Relaxed crystal structures

LaMnPd6 (Fm-3m), relaxed in r2SCAN:
{"group": "Fm-3m", "cell": {"a": 8.121}, "sites": [["Mn", "4a", 0, 0, 0], ["La", "4b", 0.5, 0.5, 0.5], ["Pd", "24d", 0, 0.25, 0.25]]}

BaMnPd6 (Fm-3m), relaxed in r2SCAN:
{"group": "Fm-3m", "cell": {"a": 8.209}, "sites": [["Mn", "4a", 0, 0, 0], ["Ba", "4b", 0.5, 0.5, 0.5], ["Pd", "24d", 0, 0.25, 0.25]]}

MnPd5 (P6/mmm), relaxed in r2SCAN:
{"group": "P6/mmm", "cell": {"a": 5.096, "c": 4.518}, "sites": [["Mn", "1a", 0, 0, 0], ["Pd", "2c", "1/3", "2/3", 0], ["Pd", "3g", 0.5, 0, 0.5]]}

MnPd5As (P4/mmm), relaxed in r2SCAN:
{"group": "P4/mmm", "cell": {"a": 3.963, "c": 6.94}, "sites": [["Mn", "1c", 0.5, 0.5, 0], ["Pd", "1a", 0, 0, 0], ["Pd", "4i", 0, 0.5, 0.2822], ["As", "1b", 0, 0, 0.5]]}
